Relaxed structures: P-6m2 WC(10-10) on Pm-3m NdZn(110)

9 cells of WC(10-10) on 4 of NdZn(110), with [1-21-9] along [1-12]; the film is strained by +2.6% and −0.8% in the plane and −0.4% along its normal. The learned potential PET-MAD placed the film on the substrate, for up to three pairs of terminations. DFT then relaxed up to 6 Å on each side of the interface, with the rest of the substrate held and the rest of the film rigid, and the same atoms of each slab alone.

The interface (45 C, 20 Nd, 45 W and 20 Zn atoms), relaxed in r2SCAN+rVV10:
130
Lattice="7.3038 5.1646 0 -7.3038 5.1646 0 0 0 38.4" pbc="T T F"
Nd -3.651 5.149 7.373
Nd 0 5.149 7.373
Nd 3.652 5.149 7.373
Nd 0 10.313 7.373
Zn -1.822 2.565 7.656
Zn 1.83 2.565 7.656
Zn -1.822 7.73 7.656
Zn 1.83 7.73 7.656
Zn -5.471 5.169 9.919
Zn -1.819 5.169 9.919
Zn 1.833 5.169 9.919
Zn 5.485 5.169 9.919
Nd -3.653 2.583 10.216
Nd -0.001 2.583 10.216
Nd 3.651 2.583 10.216
Nd -0.001 7.747 10.216
Nd 0 0 12.797
Zn -1.826 2.582 12.797
Zn 1.826 2.582 12.797
Nd -3.652 5.165 12.797
Nd 0 5.165 12.797
Nd 3.652 5.165 12.797
Zn -1.826 7.747 12.797
Zn 1.826 7.747 12.797
Zn -1.811 5.124 15.211
Zn 1.835 5.108 15.231
Zn -5.461 5.201 15.237
Zn 5.508 5.169 15.242
Nd -0.013 2.567 15.446
Nd 0.005 7.743 15.398
Nd 3.609 7.733 15.409
Nd -3.609 7.742 15.45
Nd -3.616 5.052 17.896
Nd 0.117 5.24 17.908
Nd 3.761 5.197 17.903
Nd 0.009 10.15 17.91
Zn 1.789 2.549 18.101
Zn -1.566 2.602 18.169
Zn -1.971 7.609 18.258
Zn 1.964 7.729 18.343
C -4.519 3.764 19.991
C 1.191 6.604 19.978
C -1.239 8.415 20.027
C -2.078 1.982 20.066
C 1.995 2.616 20.141
C -0.452 4.327 20.131
C -2.846 6.083 20.057
C 0.379 0.323 20.204
C 3.609 4.901 20.22
W -0.036 2.323 20.794
W 4.022 2.912 20.794
W -2.448 4.038 20.768
W 1.591 4.611 20.812
W 5.647 5.199 20.844
W -4.916 5.784 20.798
W -0.861 6.358 20.785
W 3.206 6.914 20.793
W 0.786 8.641 20.791
C -0.845 1.186 22.496
C -3.28 2.902 22.462
C 0.773 3.471 22.488
C 4.837 4.04 22.497
C -5.709 4.617 22.481
C -1.658 5.197 22.47
C 2.396 5.776 22.485
C -4.086 6.918 22.479
C -0.032 7.492 22.462
W 1.187 1.464 23.303
W -1.254 3.19 23.299
W 2.807 3.761 23.306
W -3.683 4.907 23.294
W 0.37 5.486 23.299
W 4.428 6.059 23.31
W -2.06 7.202 23.3
W 1.997 7.779 23.301
W -0.436 9.496 23.308
C 0.374 0.317 24.976
C -2.06 2.038 24.976
C 1.998 2.612 24.976
C -4.495 3.76 24.976
C -0.437 4.333 24.976
C 3.621 4.907 24.976
C -2.872 6.055 24.976
C 1.186 6.629 24.976
C -1.249 8.35 24.976
W -0.034 2.328 25.804
W 4.024 2.902 25.804
W -2.468 4.049 25.804
W 1.589 4.623 25.804
W 5.647 5.197 25.804
W -4.903 5.771 25.804
W -0.845 6.345 25.804
W 3.213 6.919 25.804
W 0.778 8.64 25.804
C -0.847 1.179 27.477
C -3.281 2.9 27.477
C 0.776 3.474 27.477
C 4.834 4.048 27.477
C -5.716 4.622 27.477
C -1.658 5.196 27.477
C 2.4 5.769 27.477
C -4.093 6.917 27.477
C -0.035 7.491 27.477
W 1.183 1.468 28.323
W -1.252 3.19 28.323
W 2.806 3.764 28.323
W -3.686 4.911 28.323
W 0.371 5.485 28.323
W 4.429 6.059 28.323
W -2.063 7.207 28.323
W 1.995 7.78 28.323
W -0.44 9.502 28.323
C 0.368 0.32 30.03
C -2.066 2.042 30.03
C 1.992 2.616 30.03
C -4.501 3.763 30.03
C -0.443 4.337 30.03
C 3.615 4.911 30.03
C -2.878 6.059 30.03
C 1.18 6.633 30.03
C -1.255 8.354 30.03
W -0.036 2.33 30.732
W 4.022 2.904 30.732
W -2.471 4.052 30.732
W 1.587 4.626 30.732
W 5.645 5.2 30.732
W -4.905 5.773 30.732
W -0.848 6.347 30.732
W 3.21 6.921 30.732
W 0.775 8.643 30.732

The strained slab of P-6m2 WC(10-10) alone (45 C and 45 W atoms), relaxed in r2SCAN+rVV10:
90
Lattice="7.3038 5.1646 0 -7.3038 5.1646 0 0 0 24" pbc="T T F"
C -1.854 1.969 6.729
C 2.204 2.543 6.729
C -4.288 3.69 6.729
C -0.231 4.264 6.729
C 3.827 4.838 6.729
C -6.723 5.412 6.729
C -2.665 5.986 6.729
C 1.392 6.56 6.729
C -1.042 8.281 6.729
W 0.175 2.256 7.307
W -2.26 3.977 7.307
W 1.798 4.551 7.307
W 5.856 5.125 7.307
W -4.694 5.699 7.307
W -0.637 6.273 7.307
W 3.421 6.847 7.307
W -3.071 7.994 7.307
W 0.986 8.568 7.307
C -0.636 1.108 9.022
C -3.071 2.83 9.022
C 0.987 3.403 9.022
C 5.044 3.977 9.022
C -5.506 4.551 9.022
C -1.448 5.125 9.022
C 2.61 5.699 9.022
C -3.883 6.846 9.022
C 0.175 7.42 9.022
W 1.393 1.395 9.834
W -1.042 3.116 9.834
W 3.016 3.69 9.834
W -3.477 4.838 9.834
W 0.581 5.412 9.834
W 4.639 5.986 9.834
W -1.854 7.133 9.834
W 2.204 7.707 9.834
W -0.231 9.429 9.834
C -1.853 1.968 11.51
C 2.205 2.541 11.51
C -4.287 3.689 11.51
C -0.23 4.263 11.51
C 3.828 4.837 11.51
C -6.722 5.411 11.51
C -2.664 5.984 11.51
C 1.393 6.558 11.51
C -1.041 8.28 11.51
W 0.174 2.257 12.338
W -2.261 3.979 12.338
W 1.797 4.553 12.338
W 5.855 5.127 12.338
W -4.695 5.701 12.338
W -0.638 6.274 12.338
W 3.42 6.848 12.338
W -3.072 7.996 12.338
W 0.985 8.57 12.338
C -0.639 1.108 14.011
C -3.074 2.83 14.011
C 0.984 3.404 14.011
C 5.042 3.977 14.011
C -5.508 4.551 14.011
C -1.451 5.125 14.011
C 2.607 5.699 14.011
C -3.885 6.847 14.011
C 0.172 7.42 14.011
W 1.391 1.398 14.857
W -1.044 3.119 14.857
W 3.014 3.693 14.857
W -3.479 4.841 14.857
W 0.579 5.415 14.857
W 4.637 5.989 14.857
W -1.856 7.136 14.857
W 2.202 7.71 14.857
W -0.233 9.432 14.857
C -1.859 1.971 16.564
C 2.199 2.545 16.564
C -4.293 3.693 16.564
C -0.236 4.267 16.564
C 3.822 4.84 16.564
C -6.728 5.414 16.564
C -2.67 5.988 16.564
C 1.387 6.562 16.564
C -1.047 8.284 16.564
W 0.171 2.26 17.266
W -2.263 3.981 17.266
W 1.794 4.555 17.266
W 5.852 5.129 17.266
W -4.698 5.703 17.266
W -0.64 6.277 17.266
W 3.417 6.851 17.266
W -3.075 7.998 17.266
W 0.983 8.572 17.266
